Relaxed structures: P-3m1 MgCl2(0001) on Fd-3m Ge(111)

4 cells of MgCl2(0001) on 3 of Ge(111), with [2-1-10] along [1-21]; the film is strained by −4.2% and −4.2% in the plane and +4.0% along its normal. The learned potential PET-MAD placed the film on the substrate, for up to three pairs of terminations. DFT then relaxed up to 6 Å on each side of the interface, with the rest of the substrate held and the rest of the film rigid, and the same atoms of each slab alone.

The interface (32 Cl, 42 Ge, 3 H and 16 Mg atoms), relaxed in r2SCAN+rVV10:
93
Lattice="0 6.9296 0 -6.0012 -3.4648 0 0 0 60.48" pbc="T T F"
H -5.991 1.156 7.202
H -1.99 1.156 7.202
H -3.99 4.621 7.202
Ge -5.992 1.157 8.744
Ge -1.992 1.157 8.744
Ge -3.992 4.622 8.744
Ge -5.993 -1.153 9.523
Ge -3.993 2.312 9.523
Ge -1.992 5.776 9.523
Ge -5.994 -1.154 11.968
Ge -3.993 2.311 11.968
Ge -1.993 5.775 11.968
Ge -3.994 0.001 12.79
Ge -5.994 3.465 12.79
Ge -1.993 3.465 12.79
Ge -4.001 0 15.239
Ge 0 0 15.239
Ge -2 3.465 15.239
Ge -4.001 -2.31 16.056
Ge -2 1.155 16.056
Ge 0 4.62 16.056
Ge -4.001 -2.31 18.506
Ge -2 1.155 18.506
Ge 0 4.62 18.506
Ge -2 -1.155 19.323
Ge -4.001 2.31 19.323
Ge 0 2.31 19.323
Ge -2 -1.155 21.773
Ge -4.001 2.31 21.773
Ge 0 2.31 21.773
Ge -4.001 0 22.589
Ge 0 0 22.589
Ge -2 3.465 22.589
Ge -3.995 -0.003 25.043
Ge -0.01 -0.002 25.043
Ge -2.003 3.477 25.044
Ge -5.99 1.162 25.837
Ge -2.01 1.16 25.842
Ge -4.001 4.611 25.844
Ge -4.114 -2.226 28.336
Ge -1.871 1.209 28.333
Ge -0.011 4.483 28.326
Ge -3.99 2.308 28.647
Ge -1.99 5.766 28.882
Ge -5.996 -1.154 29.529
Cl -3.986 -1.138 32.517
Cl -1.008 0.578 32.518
Cl -4.002 2.326 32.484
Cl -1.009 4.071 32.517
Mg -5.002 -2.87 33.924
Mg -5.002 0.592 33.924
Mg -1.999 2.325 33.924
Mg -2.001 -1.14 33.955
Cl -3.006 0.603 35.36
Cl -5.99 2.326 35.36
Cl -0.001 2.325 35.354
Cl -3.006 4.048 35.36
Cl -3.999 -1.136 38.47
Cl -0.998 0.597 38.47
Cl -3.999 2.329 38.47
Cl -0.998 4.062 38.47
Mg -4.999 -2.868 39.894
Mg -1.998 -1.136 39.894
Mg -4.999 0.597 39.894
Mg -1.998 2.329 39.894
Cl -6 -1.137 41.316
Cl -2.999 0.596 41.316
Cl -6 2.328 41.316
Cl -2.999 4.06 41.316
Cl -3.999 -1.136 44.55
Cl -0.998 0.597 44.55
Cl -3.999 2.329 44.55
Cl -0.998 4.062 44.55
Mg -4.999 -2.868 45.974
Mg -1.998 -1.136 45.974
Mg -4.999 0.597 45.974
Mg -1.998 2.329 45.974
Cl -6 -1.137 47.396
Cl -2.999 0.596 47.396
Cl -6 2.328 47.396
Cl -2.999 4.06 47.396
Cl -3.998 -1.136 50.485
Cl -0.998 0.596 50.485
Cl -3.998 2.329 50.485
Cl -0.998 4.061 50.485
Mg -5 -2.869 51.906
Mg -1.999 -1.136 51.906
Mg -5 0.596 51.906
Mg -1.999 2.329 51.906
Cl -6 -1.139 53.336
Cl -2.999 0.594 53.336
Cl -6 2.326 53.336
Cl -2.999 4.058 53.336

The strained slab of P-3m1 MgCl2(0001) alone (32 Cl and 16 Mg atoms), relaxed in r2SCAN+rVV10:
48
Lattice="0 6.9296 0 -6.0012 -3.4648 0 0 0 34.56" pbc="T T F"
Cl -3.996 -1.135 6.874
Cl -0.996 0.597 6.874
Cl -3.997 2.33 6.873
Cl -0.997 4.062 6.873
Mg -4.997 -2.865 8.304
Mg -1.997 -1.133 8.305
Mg -4.998 0.599 8.304
Mg -1.998 2.331 8.304
Cl -5.998 -1.135 9.725
Cl -2.997 0.597 9.725
Cl -5.996 2.329 9.725
Cl -2.997 4.061 9.726
Cl -4.002 -1.136 12.821
Cl -1.002 0.596 12.821
Cl -4.002 2.329 12.821
Cl -1.002 4.061 12.821
Mg -5.002 -2.869 14.245
Mg -2.002 -1.136 14.245
Mg -5.002 0.596 14.245
Mg -2.002 2.328 14.245
Cl -3.002 0.595 15.667
Cl -0.002 2.327 15.667
Cl -3.002 4.06 15.667
Cl -0.002 5.792 15.667
Cl -4.002 -1.136 18.901
Cl -1.002 0.596 18.901
Cl -4.002 2.329 18.901
Cl -1.002 4.061 18.901
Mg -5.002 -2.869 20.325
Mg -2.002 -1.136 20.325
Mg -5.002 0.596 20.325
Mg -2.002 2.328 20.325
Cl -3.002 0.595 21.747
Cl -0.002 2.327 21.747
Cl -3.002 4.06 21.747
Cl -0.002 5.792 21.747
Cl -4.002 -1.137 24.835
Cl -1.001 0.596 24.835
Cl -4.002 2.328 24.835
Cl -1.001 4.06 24.835
Mg -5.003 -2.869 26.257
Mg -2.003 -1.137 26.257
Mg -5.003 0.596 26.257
Mg -2.003 2.328 26.257
Cl -3.002 0.593 27.687
Cl -0.002 2.325 27.687
Cl -3.002 4.058 27.687
Cl -0.002 5.79 27.687
